Relaxed structures from a DFT study of Sn on Ge's site at the 30° Shockley partial in Ge (Fd-3m)

They can include metastable forms and reference structures, such as a clean host or a free molecule. Learned potentials proposed many of the starting structures, and made any amorphous part.

The defect in the dipole's cell (Ge575Sn), relaxed in r2SCAN:
576
Lattice="21.4749 -19.7064 0.976 20.3655 19.7064 -0.8394 0 0 16.0607" pbc="T T T"
Ge 12.52 9.407 -0.329
Ge 28.772 10.254 -0.281
Ge 17.225 6.144 -0.162
Ge 26.492 6.965 -0.191
Ge 26.472 9.414 -0.199
Ge 14.856 10.232 -0.212
Ge 14.883 12.703 -0.187
Ge 21.941 2.861 -0.055
Ge 17.279 3.686 -0.095
Ge 24.243 3.688 -0.082
Ge 24.187 6.141 -0.137
Ge 19.547 6.959 -0.134
Ge 19.527 9.417 -0.148
Ge 21.847 10.234 -0.145
Ge 21.855 12.693 -0.113
Ge 17.225 13.515 -0.12
Ge 24.17 13.514 -0.142
Ge 24.208 15.971 -0.074
Ge 17.301 15.976 -0.033
Ge 19.635 16.808 -0.014
Ge 19.744 -0.417 0.085
Ge 15.199 0.402 0.071
Ge 22.042 0.405 0.061
Ge 12.935 -0.431 0.152
Ge 12.97 -2.902 0.285
Ge 26.866 -2.862 0.275
Ge 29.328 -6.95 0.426
Ge 10.748 -6.303 0.459
Ge 31.663 -6.092 0.526
Ge 10.742 -3.897 0.458
Ge 31.664 -3.59 0.488
Ge 8.411 -7.023 0.584
Ge 6.144 -2.896 0.703
Ge 34.043 -2.828 0.883
Ge 6.204 -0.41 0.878
Ge 3.949 0.428 0.978
Ge 41.3 -0.425 1.115
Ge 39.017 0.419 1.177
Ge 4.234 2.887 1.204
Ge 34.266 -0.38 1.349
Ge 6.603 3.687 1.282
Ge 6.649 6.155 1.368
Ge 34.563 3.772 1.498
Ge 34.585 6.21 1.54
Ge 8.998 6.939 1.58
Ge 11.349 10.267 1.641
Ge 32.258 3.002 1.717
Ge 13.715 6.13 1.75
Ge 29.957 7.012 1.671
Ge 29.944 9.45 1.695
Ge 9.601 -0.655 1.793
Ge 11.436 2.807 1.753
Ge 13.757 3.665 1.833
Ge 27.663 6.164 1.807
Ge 16.042 6.957 1.83
Ge 16.032 9.421 1.81
Ge 25.314 10.229 1.818
Ge 25.315 12.678 1.845
Ge 18.457 2.862 1.937
Ge 25.414 2.87 1.926
Ge 20.769 3.681 1.941
Ge 27.704 3.713 1.864
Ge 20.713 6.137 1.883
Ge 23.025 6.956 1.871
Ge 23.003 9.41 1.859
Ge 18.361 10.236 1.857
Ge 18.378 12.697 1.89
Ge 20.705 13.517 1.905
Ge 30.09 -0.389 2.016
Ge 25.547 0.414 2.017
Ge 20.762 15.976 1.984
Ge 23.083 16.807 1.96
Ge 16.286 -0.423 2.132
Ge 23.248 -0.416 2.059
Ge 11.75 0.381 2.133
Ge 18.584 0.407 2.09
Ge 18.768 -16.814 2.195
Ge 21.09 -15.985 2.173
Ge 21.14 -13.526 2.248
Ge 21.06 -3.69 2.21
Ge 16.419 -2.878 2.223
Ge 23.368 -2.87 2.216
Ge 16.527 -12.686 2.307
Ge 23.466 -12.708 2.264
Ge 16.525 -10.237 2.332
Ge 23.481 -10.246 2.295
Ge 18.837 -9.419 2.292
Ge 25.811 -9.432 2.343
Ge 18.812 -6.965 2.279
Ge 25.797 -6.967 2.322
Ge 14.173 -6.166 2.346
Ge 21.124 -6.146 2.267
Ge 14.127 -3.712 2.29
Ge 28.08 -3.678 2.318
Ge 28.126 -6.145 2.404
Ge 9.584 -3.011 2.432
Ge 30.402 -2.818 2.409
Ge 32.241 0.646 2.356
Ge 30.494 -10.28 2.511
Ge 11.896 -9.46 2.456
Ge 11.882 -7.022 2.479
Ge 32.844 -6.951 2.571
Ge 7.257 -6.218 2.611
Ge 7.28 -3.779 2.655
Ge 35.193 -6.164 2.784
Ge 7.58 0.374 2.802
Ge 35.24 -3.695 2.873
Ge 37.612 -2.895 2.95
Ge 2.835 -0.426 2.98
Ge 0.551 0.417 3.042
Ge 37.896 -0.436 3.175
Ge 35.639 0.401 3.275
Ge 7.802 2.823 3.271
Ge 35.699 2.887 3.45
Ge 10.178 6.079 3.624
Ge 33.429 7.013 3.567
Ge 10.174 3.582 3.686
Ge 31.098 3.887 3.691
Ge 31.092 6.293 3.691
Ge 12.513 6.936 3.726
Ge 12.517 9.422 3.68
Ge 28.789 10.237 3.734
Ge 26.502 6.976 3.822
Ge 26.477 9.424 3.816
Ge 14.853 10.241 3.803
Ge 14.874 12.714 3.833
Ge 14.952 2.848 3.883
Ge 28.867 2.896 3.863
Ge 17.272 3.677 3.923
Ge 24.249 3.687 3.93
Ge 17.219 6.138 3.854
Ge 24.198 6.142 3.876
Ge 19.542 6.955 3.882
Ge 19.527 9.414 3.866
Ge 21.847 10.234 3.87
Ge 21.863 12.693 3.899
Ge 17.215 13.519 3.901
Ge 24.181 13.514 3.87
Ge 24.234 15.973 3.935
Ge 28.902 0.424 3.994
Ge 21.947 2.864 3.959
Ge 17.269 15.981 3.984
Ge 19.609 16.808 4.003
Ge 19.791 -0.414 4.087
Ge 26.637 -0.412 4.076
Ge 15.075 0.397 4.121
Ge 22.088 0.409 4.063
Ge 22.222 -16.817 4.173
Ge 17.636 -15.979 4.227
Ge 24.562 -15.987 4.196
Ge 17.588 -3.697 4.231
Ge 24.554 -3.695 4.243
Ge 19.887 -2.869 4.203
Ge 12.767 -0.458 4.231
Ge 17.672 -13.522 4.294
Ge 24.621 -13.525 4.275
Ge 19.988 -12.702 4.265
Ge 26.961 -12.714 4.341
Ge 19.994 -10.243 4.296
Ge 15.367 -9.422 4.35
Ge 22.313 -9.426 4.299
Ge 15.345 -6.973 4.341
Ge 22.291 -6.968 4.284
Ge 17.65 -6.15 4.287
Ge 24.612 -6.153 4.312
Ge 12.972 -2.905 4.308
Ge 26.869 -2.862 4.283
Ge 13.068 -10.263 4.432
Ge 26.987 -10.244 4.365
Ge 29.334 -6.948 4.438
Ge 29.327 -9.432 4.488
Ge 10.701 -6.174 4.484
Ge 31.674 -6.095 4.538
Ge 10.684 -3.711 4.491
Ge 31.687 -3.6 4.468
Ge 8.408 -7.022 4.601
Ge 6.191 -2.926 4.708
Ge 6.403 -0.459 4.824
Ge 34.077 -2.856 4.881
Ge 4.103 0.408 4.941
Ge 32.311 0.639 4.922
Ge 41.23 -0.426 5.174
Ge 38.943 0.415 5.248
Ge 4.258 2.877 5.207
Ge 34.448 -0.422 5.256
Ge 6.618 3.678 5.277
Ge 6.659 6.149 5.372
Ge 34.586 3.778 5.478
Ge 34.592 6.214 5.548
Ge 32.29 2.991 5.598
Ge 9.004 6.937 5.589
Ge 29.953 7.018 5.739
Ge 29.943 9.454 5.738
Ge 11.348 10.269 5.657
Ge 11.404 2.79 5.782
Ge 13.739 3.646 5.85
Ge 13.705 6.116 5.763
Ge 27.658 6.166 5.824
Ge 16.035 6.949 5.844
Ge 16.029 9.416 5.821
Ge 25.312 10.226 5.836
Ge 30.262 -0.362 5.92
Ge 25.409 2.871 5.947
Ge 27.698 3.715 5.862
Ge 20.715 6.138 5.896
Ge 23.027 6.956 5.883
Ge 23.002 9.409 5.873
Ge 18.361 10.23 5.869
Ge 18.383 12.692 5.899
Ge 25.309 12.675 5.867
Ge 20.71 13.515 5.915
Ge 18.463 2.863 5.95
Ge 20.772 3.682 5.955
Ge 20.772 15.975 5.983
Ge 23.095 16.808 5.961
Ge 16.324 -0.423 6.099
Ge 23.219 -0.417 6.105
Ge 18.613 0.409 6.072
Ge 25.508 0.415 6.077
Ge 18.755 -16.817 6.218
Ge 21.08 -15.984 6.196
Ge 21.056 -3.692 6.222
Ge 16.424 -2.879 6.232
Ge 23.363 -2.872 6.224
Ge 21.134 -13.525 6.266
Ge 16.532 -12.683 6.315
Ge 23.461 -12.702 6.282
Ge 16.527 -10.234 6.346
Ge 23.481 -10.24 6.311
Ge 18.837 -9.419 6.309
Ge 18.81 -6.965 6.298
Ge 25.805 -6.959 6.335
Ge 21.121 -6.148 6.285
Ge 14.134 -3.715 6.313
Ge 28.098 -3.66 6.325
Ge 11.575 0.354 6.256
Ge 11.897 -9.463 6.443
Ge 25.813 -9.425 6.36
Ge 11.887 -7.027 6.442
Ge 14.178 -6.169 6.354
Ge 28.137 -6.132 6.412
Ge 30.435 -2.801 6.379
Ge 30.495 -10.282 6.524
Ge 32.838 -6.949 6.594
Ge 7.249 -6.224 6.633
Ge 9.551 -3.001 6.583
Ge 7.257 -3.788 6.705
Ge 35.183 -6.158 6.811
Ge 35.225 -3.688 6.911
Ge 2.903 -0.424 6.934
Ge 7.393 0.411 6.926
Ge 37.588 -2.886 6.977
Ge 0.618 0.417 7.008
Ge 37.743 -0.416 7.242
Ge 9.53 -0.649 7.258
Ge 7.766 2.844 7.305
Ge 35.44 0.449 7.358
Ge 35.655 2.916 7.473
Ge 10.168 6.08 7.642
Ge 33.432 7.014 7.579
Ge 10.155 3.587 7.707
Ge 31.156 3.7 7.69
Ge 31.14 6.163 7.697
Ge 12.51 6.926 7.737
Ge 12.522 9.405 7.684
Ge 26.493 6.964 7.84
Ge 26.472 9.413 7.832
Ge 14.856 10.233 7.815
Ge 28.772 10.253 7.75
Ge 14.882 12.705 7.843
Ge 29.057 0.469 7.93
Ge 14.965 2.851 7.895
Ge 28.861 2.91 7.863
Ge 17.279 3.686 7.936
Ge 24.243 3.687 7.948
Ge 17.225 6.144 7.868
Ge 24.187 6.141 7.894
Ge 19.547 6.959 7.896
Ge 19.527 9.417 7.882
Ge 21.846 10.234 7.886
Ge 21.855 12.693 7.917
Ge 17.224 13.516 7.907
Ge 24.17 13.514 7.889
Ge 21.941 2.861 7.976
Ge 17.301 15.977 7.978
Ge 24.208 15.971 7.955
Ge 19.636 16.808 8.004
Ge 19.744 -0.417 8.116
Ge 26.756 -0.407 8.053
Ge 15.199 0.402 8.102
Ge 22.042 0.405 8.092
Ge 22.237 -16.817 8.179
Ge 17.615 -15.982 8.247
Ge 24.575 -15.989 8.199
Ge 17.584 -3.694 8.249
Ge 24.549 -3.689 8.247
Ge 19.886 -2.872 8.221
Ge 12.935 -0.431 8.183
Ge 17.661 -13.523 8.311
Ge 24.627 -13.528 8.282
Ge 19.98 -12.704 8.283
Ge 19.994 -10.245 8.311
Ge 22.313 -9.426 8.315
Ge 22.297 -6.966 8.298
Ge 17.639 -6.15 8.305
Ge 24.619 -6.149 8.325
Ge 12.97 -2.902 8.317
Ge 26.863 -2.862 8.28
Ge 26.967 -12.724 8.35
Ge 26.988 -10.251 8.378
Ge 13.051 -10.246 8.447
Ge 15.361 -9.428 8.366
Ge 15.334 -6.978 8.359
Ge 29.325 -9.435 8.502
Ge 29.327 -6.95 8.452
Ge 10.748 -6.303 8.49
Ge 10.742 -3.897 8.49
Ge 31.663 -3.589 8.463
Ge 8.411 -7.023 8.615
Ge 31.661 -6.091 8.56
Ge 6.144 -2.896 8.733
Ge 34.039 -2.831 8.919
Ge 6.205 -0.411 8.908
Ge 3.949 0.427 9.007
Ge 41.298 -0.425 9.14
Ge 39.015 0.419 9.202
Ge 4.233 2.885 9.233
Ge 6.603 3.685 9.312
Ge 34.263 -0.382 9.382
Ge 6.648 6.151 9.398
Ge 34.562 3.773 9.524
Ge 34.584 6.211 9.568
Ge 8.997 6.935 9.609
Ge 32.258 2.999 9.75
Ge 29.958 7.01 9.702
Ge 29.944 9.449 9.726
Ge 11.357 10.244 9.658
Ge 9.601 -0.655 9.824
Ge 11.435 2.808 9.783
Ge 13.714 6.132 9.777
Ge 27.666 6.158 9.835
Ge 16.03 9.421 9.838
Ge 25.314 10.228 9.85
Ge 13.756 3.667 9.862
Ge 27.709 3.704 9.889
Ge 20.713 6.137 9.914
Ge 16.041 6.957 9.859
Ge 23.026 6.956 9.902
Ge 23.003 9.41 9.89
Ge 18.359 10.237 9.886
Ge 18.377 12.699 9.919
Ge 25.314 12.678 9.876
Ge 20.704 13.518 9.934
Ge 30.07 -0.351 10.021
Ge 25.549 0.413 10.044
Ge 18.458 2.862 9.968
Ge 25.416 2.869 9.955
Ge 20.77 3.681 9.972
Ge 20.758 15.977 10.009
Ge 23.08 16.807 9.988
Ge 23.25 -0.417 10.088
Ge 18.585 0.408 10.121
Ge 18.768 -16.814 10.222
Ge 21.09 -15.985 10.202
Ge 21.065 -3.69 10.238
Ge 23.377 -2.871 10.241
Ge 16.286 -0.421 10.164
Ge 11.749 0.381 10.163
Ge 21.139 -13.527 10.277
Ge 16.527 -12.686 10.336
Ge 23.465 -12.709 10.293
Ge 23.48 -10.247 10.325
Ge 18.837 -9.419 10.322
Ge 18.813 -6.965 10.309
Ge 21.125 -6.146 10.297
Ge 14.129 -3.712 10.322
Ge 28.048 -3.68 10.325
Ge 16.421 -2.877 10.255
Ge 30.332 -2.772 10.317
Ge 16.526 -10.237 10.362
Ge 25.809 -9.434 10.373
Ge 25.797 -6.969 10.352
Ge 14.173 -6.166 10.376
Ge 28.127 -6.148 10.431
Ge 32.238 0.64 10.389
Ge 30.494 -10.285 10.539
Ge 11.897 -9.461 10.487
Ge 11.882 -7.022 10.51
Ge 9.583 -3.011 10.464
Ge 32.854 -6.985 10.589
Ge 7.256 -6.218 10.642
Ge 7.279 -3.779 10.686
Ge 35.195 -6.165 10.818
Ge 7.579 0.373 10.832
Ge 35.276 -3.694 10.895
Ge 37.636 -2.896 10.965
Ge 2.833 -0.427 11.008
Ge 0.549 0.415 11.07
Ge 37.899 -0.435 11.203
Ge 35.647 0.418 11.296
Ge 7.802 2.822 11.302
Ge 35.704 2.899 11.475
Ge 33.43 7.012 11.597
Ge 10.173 3.581 11.716
Ge 31.099 3.885 11.724
Ge 10.177 6.078 11.654
Ge 31.093 6.291 11.723
Ge 12.518 9.416 11.71
Ge 12.513 6.932 11.756
Ge 26.478 9.42 11.846
Ge 14.854 10.238 11.834
Ge 28.789 10.236 11.764
Ge 14.95 2.851 11.914
Ge 28.868 2.896 11.896
Ge 17.218 6.138 11.884
Ge 24.199 6.14 11.907
Ge 19.541 6.956 11.912
Ge 26.504 6.97 11.852
Ge 19.525 9.415 11.896
Ge 21.846 10.235 11.9
Ge 14.878 12.71 11.863
Ge 21.861 12.694 11.929
Ge 17.217 13.519 11.931
Ge 24.18 13.514 11.901
Ge 28.901 0.425 12.028
Ge 21.949 2.862 11.989
Ge 17.272 3.678 11.954
Ge 24.252 3.685 11.961
Ge 17.274 15.981 12.014
Ge 24.229 15.973 11.965
Ge 19.611 16.807 12.034
Ge 19.793 -0.414 12.117
Ge 26.636 -0.41 12.107
Ge 22.091 0.408 12.094
Ge 22.219 -16.819 12.202
Ge 24.558 -15.991 12.226
Ge 19.894 -2.87 12.234
Ge 15.074 0.399 12.151
Ge 17.641 -15.975 12.256
Ge 17.674 -13.519 12.324
Ge 24.616 -13.532 12.305
Ge 19.989 -12.7 12.295
Ge 19.995 -10.242 12.326
Ge 22.314 -9.426 12.33
Ge 22.292 -6.967 12.315
Ge 17.651 -6.15 12.317
Ge 24.614 -6.153 12.343
Ge 17.593 -3.696 12.262
Ge 24.557 -3.695 12.274
Ge 12.971 -2.905 12.339
Ge 26.871 -2.859 12.312
Ge 12.767 -0.457 12.262
Ge 26.954 -12.726 12.371
Ge 26.977 -10.259 12.395
Ge 15.368 -9.422 12.38
Ge 15.346 -6.973 12.372
Ge 13.069 -10.264 12.462
Ge 29.313 -9.455 12.518
Ge 29.318 -6.98 12.469
Ge 10.7 -6.174 12.515
Ge 10.684 -3.711 12.522
Sn 31.699 -3.585 12.472
Ge 8.408 -7.023 12.631
Ge 31.674 -6.217 12.571
Ge 6.187 -2.926 12.739
Ge 34.206 -2.814 12.93
Ge 6.401 -0.46 12.854
Ge 4.1 0.406 12.972
Ge 32.313 0.625 12.959
Ge 41.23 -0.427 13.204
Ge 4.255 2.875 13.237
Ge 34.48 -0.385 13.291
Ge 38.945 0.416 13.278
Ge 6.617 3.676 13.307
Ge 6.657 6.146 13.403
Ge 34.587 3.776 13.509
Ge 32.291 2.983 13.629
Ge 34.592 6.212 13.579
Ge 9.003 6.933 13.621
Ge 11.353 10.247 13.699
Ge 11.404 2.79 13.813
Ge 13.703 6.12 13.798
Ge 29.953 7.017 13.769
Ge 29.943 9.454 13.768
Ge 13.738 3.649 13.882
Ge 27.701 3.71 13.899
Ge 20.715 6.138 13.925
Ge 27.659 6.162 13.857
Ge 16.034 6.949 13.875
Ge 23.027 6.955 13.912
Ge 16.029 9.415 13.852
Ge 23.002 9.409 13.903
Ge 18.359 10.231 13.901
Ge 25.312 10.225 13.865
Ge 18.382 12.693 13.931
Ge 25.309 12.674 13.897
Ge 20.709 13.516 13.946
Ge 30.251 -0.346 13.974
Ge 18.463 2.863 13.98
Ge 25.411 2.87 13.98
Ge 20.773 3.682 13.984
Ge 20.767 15.975 14.018
Ge 23.091 16.808 13.994
Ge 16.324 -0.423 14.128
Ge 23.222 -0.418 14.137
Ge 18.613 0.408 14.102
Ge 25.511 0.414 14.112
Ge 18.755 -16.816 14.249
Ge 21.081 -15.984 14.226
Ge 21.134 -13.525 14.297
Ge 16.532 -12.683 14.346
Ge 23.46 -12.703 14.313
Ge 23.481 -10.241 14.342
Ge 18.838 -9.418 14.339
Ge 18.811 -6.965 14.329
Ge 21.123 -6.147 14.316
Ge 14.135 -3.715 14.342
Ge 21.062 -3.691 14.255
Ge 16.425 -2.878 14.261
Ge 23.371 -2.872 14.26
Ge 11.574 0.355 14.286
Ge 16.527 -10.234 14.377
Ge 25.812 -9.427 14.391
Ge 25.805 -6.96 14.367
Ge 14.179 -6.169 14.384
Ge 28.139 -6.135 14.445
Ge 28.074 -3.661 14.374
Ge 11.897 -9.464 14.474
Ge 11.887 -7.028 14.473
Ge 30.376 -2.763 14.521
Ge 30.494 -10.288 14.557
Ge 32.846 -6.981 14.637
Ge 9.55 -3.001 14.613
Ge 7.248 -6.224 14.663
Ge 7.255 -3.788 14.734
Ge 35.187 -6.163 14.841
Ge 35.264 -3.692 14.961
Ge 37.613 -2.887 15.022
Ge 2.902 -0.424 14.966
Ge 0.616 0.417 15.04
Ge 7.392 0.411 14.957
Ge 9.529 -0.649 15.287
Ge 37.752 -0.415 15.276
Ge 7.765 2.844 15.336
Ge 35.456 0.465 15.398
Ge 35.662 2.927 15.508
Ge 33.433 7.013 15.611
Ge 10.155 3.587 15.739
Ge 31.155 3.701 15.719
Ge 10.168 6.08 15.675
Ge 31.14 6.164 15.727
Ge 12.509 6.927 15.777
Ge 14.965 2.851 15.926
Ge 28.861 2.911 15.91
Ge 29.061 0.469 15.989
Ge 26.76 -0.408 16.091
Ge 22.237 -16.817 16.21
Ge 24.575 -15.99 16.23
Ge 17.62 -15.978 16.279
Ge 17.664 -13.52 16.342
Ge 24.627 -13.528 16.313
Ge 19.982 -12.702 16.314
Ge 19.995 -10.243 16.342
Ge 22.314 -9.425 16.346
Ge 22.297 -6.965 16.329
Ge 17.639 -6.15 16.334
Ge 17.584 -3.694 16.279
Ge 24.55 -3.688 16.293
Ge 19.886 -2.872 16.251
Ge 26.967 -12.724 16.381
Ge 26.988 -10.251 16.409
Ge 15.362 -9.429 16.396
Ge 15.334 -6.978 16.39
Ge 24.619 -6.148 16.357
Ge 13.051 -10.247 16.478
Ge 29.325 -9.435 16.533
